Relaxed structures: Pm-3m TmAu(100) on Cmc21 SrBi2Ta2O9(100)

5 cells of TmAu(100) on 2 of SrBi2Ta2O9(100), with [02-1] along [01-1]; the film is strained by −0.3% and −0.6% in the plane and +0.5% along its normal. The learned potential PET-MAD placed the film on the substrate, for up to three pairs of terminations. DFT then relaxed up to 6 Å on each side of the interface, with the rest of the substrate held and the rest of the film rigid, and the same atoms of each slab alone.

The interface (20 Au, 16 Bi, 72 O, 8 Sr, 16 Ta and 20 Tm atoms), relaxed in r2SCAN+rVV10:
152
Lattice="5.518 5.5331 0 -5.518 5.5331 0 0 0 53.76" pbc="T T F"
O -1.363 5.213 7.03
O 4.155 5.213 7.03
O -4.125 5.875 7.03
O 1.393 5.875 7.03
Bi -0.221 0.95 8.14
Bi -2.981 4.596 8.128
Bi 2.537 4.596 8.128
Bi -0.221 6.483 8.14
O 0.115 4.758 9.441
O -2.646 6.312 9.441
O 2.872 6.312 9.441
O 0.115 10.291 9.441
O -1.224 2.709 11.18
O 1.533 2.82 11.186
Ta 0.074 4.178 11.241
Ta -2.684 6.886 11.242
Ta 2.834 6.886 11.242
O -1.224 8.242 11.18
O 1.533 8.353 11.186
Ta 0.074 9.712 11.241
O -1.313 5.49 11.701
O 4.205 5.49 11.701
O -4.073 5.575 11.7
O 1.445 5.575 11.7
Sr 0.033 1.392 13.318
O 0.132 3.922 13.318
Sr -2.725 4.141 13.318
Sr 2.792 4.141 13.318
Sr 0.034 6.925 13.318
O -2.627 7.144 13.318
O 2.891 7.144 13.318
O 0.132 9.455 13.318
O -1.349 5.449 15.031
O 4.169 5.449 15.031
O -4.108 5.617 15.031
O 1.41 5.617 15.031
O -1.154 2.648 15.419
O 1.605 2.885 15.419
Ta 0.073 4.16 15.419
Ta -2.685 6.906 15.419
Ta 2.832 6.906 15.419
O -1.154 8.182 15.419
O 1.605 8.418 15.419
Ta 0.073 9.693 15.419
O 0.152 4.501 17.268
O -2.607 6.566 17.268
O 2.911 6.565 17.268
O 0.152 10.034 17.268
Bi -0.213 1.216 18.262
Bi -2.972 4.317 18.262
Bi 2.546 4.317 18.262
Bi -0.213 6.749 18.262
O -1.463 2.712 19.474
O 1.296 2.821 19.474
O -1.463 5.478 19.539
O 4.055 5.479 19.539
O -4.222 5.588 19.539
O 1.296 5.588 19.539
O -1.463 8.245 19.474
O 1.296 8.354 19.474
Bi -0.213 3.983 20.751
Bi -2.972 7.083 20.751
Bi 2.546 7.083 20.751
Bi -0.213 9.516 20.751
O 0.152 1.734 21.745
O -2.607 3.799 21.745
O 2.911 3.799 21.745
O 0.152 7.267 21.745
Ta 0.074 1.393 23.593
Ta -2.685 4.14 23.593
Ta 2.833 4.14 23.593
O -1.154 5.415 23.594
O 4.364 5.415 23.594
O -3.913 5.651 23.594
O 1.605 5.651 23.594
Ta 0.073 6.926 23.593
O -1.349 2.682 23.982
O 1.41 2.851 23.982
O -1.349 8.215 23.982
O 1.41 8.384 23.982
O 0.132 1.156 25.695
Sr 0.033 4.158 25.695
O -2.627 4.377 25.695
O 2.891 4.378 25.695
O 0.132 6.689 25.695
Sr -2.725 6.908 25.695
Sr 2.792 6.908 25.695
Sr 0.034 9.691 25.695
O -1.338 2.71 27.443
O 1.456 2.802 27.362
O -1.283 5.523 27.528
O 1.421 8.355 27.537
O 1.542 5.609 27.579
O -1.32 8.289 27.56
Ta 0.062 1.389 27.752
Ta -2.689 4.155 27.76
Ta 2.807 4.155 27.805
O 4.288 5.493 27.781
O -4.003 5.581 27.759
Ta 0.064 6.903 27.829
O 0.39 1.697 29.631
O -2.399 4.237 29.652
O 2.498 4.163 29.696
O 0.032 6.509 29.655
Bi -0.071 4.246 29.973
Bi -3.396 6.278 30.563
Bi 3.112 6.082 30.941
Bi 0.066 9.852 31.683
O -3.056 7.699 32.442
Tm 1.502 3.956 32.742
O -2.144 2.203 33.018
O -0.296 5.978 33.297
Tm -1.677 4.206 33.695
Tm -0.497 0.995 33.867
Tm 1.628 6.916 33.91
Tm -1.531 7.661 33.877
O 0.126 3.121 34.122
Au 3.02 4.717 35.39
Au -3.587 6.239 35.644
Au 0.534 8.761 35.94
Au -1.994 2.132 36.142
Au -0.74 5.768 36.144
Tm 0.643 3.26 36.272
Tm 5.028 5.604 37.475
Tm -1.807 7.937 37.519
Tm -2.746 4.411 37.602
Tm 1.559 6.495 37.604
Au -1.711 2.216 39.316
Au 2.703 4.429 39.316
Au -0.608 5.536 39.316
Au -3.918 6.643 39.316
Au 0.496 8.856 39.316
Tm 0.496 3.323 41.08
Tm -2.815 4.429 41.08
Tm 4.91 5.536 41.08
Tm 1.6 6.643 41.08
Tm -1.711 7.749 41.08
Au -1.713 2.22 42.886
Au 2.701 4.433 42.886
Au -0.609 5.539 42.886
Au -3.92 6.646 42.886
Au 0.494 8.859 42.886
Tm 0.49 3.322 44.743
Tm -2.82 4.429 44.743
Tm 4.905 5.535 44.743
Tm 1.594 6.642 44.743
Tm -1.717 7.749 44.743
Au -1.719 2.217 46.368
Au 2.695 4.43 46.368
Au -0.616 5.537 46.368
Au -3.926 6.643 46.368
Au 0.488 8.857 46.368

The strained slab of Pm-3m TmAu(100) alone (20 Au and 20 Tm atoms), relaxed in r2SCAN+rVV10:
40
Lattice="5.518 5.5331 0 -5.518 5.5331 0 0 0 25.6" pbc="T T F"
Tm 0.37 2.936 6.737
Tm -2.941 4.043 6.737
Tm 4.784 5.149 6.737
Tm 1.473 6.256 6.737
Tm -1.838 7.363 6.737
Au 2.577 4.043 8.289
Au -0.734 5.15 8.289
Au -4.045 6.256 8.289
Au 3.68 7.363 8.289
Au 0.369 8.47 8.289
Tm 0.37 2.935 10.215
Tm -2.941 4.042 10.215
Tm 4.784 5.148 10.215
Tm 1.473 6.255 10.215
Tm -1.838 7.362 10.215
Au 2.576 4.041 11.984
Au -0.735 5.147 11.984
Au -4.046 6.254 11.984
Au 3.68 7.361 11.984
Au 0.369 8.467 11.984
Tm 0.369 2.934 13.748
Tm -2.942 4.041 13.748
Tm 4.783 5.147 13.748
Tm 1.472 6.254 13.748
Tm -1.838 7.361 13.748
Au 2.574 4.044 15.555
Au -0.737 5.151 15.555
Au -4.047 6.257 15.555
Au 3.678 7.364 15.555
Au 0.367 8.471 15.555
Tm 0.363 2.934 17.412
Tm -2.948 4.04 17.412
Tm 4.778 5.147 17.412
Tm 1.467 6.253 17.412
Tm -1.844 7.36 17.412
Au 2.568 4.042 19.037
Au -0.743 5.148 19.037
Au -4.054 6.255 19.037
Au 3.672 7.362 19.037
Au 0.361 8.468 19.037
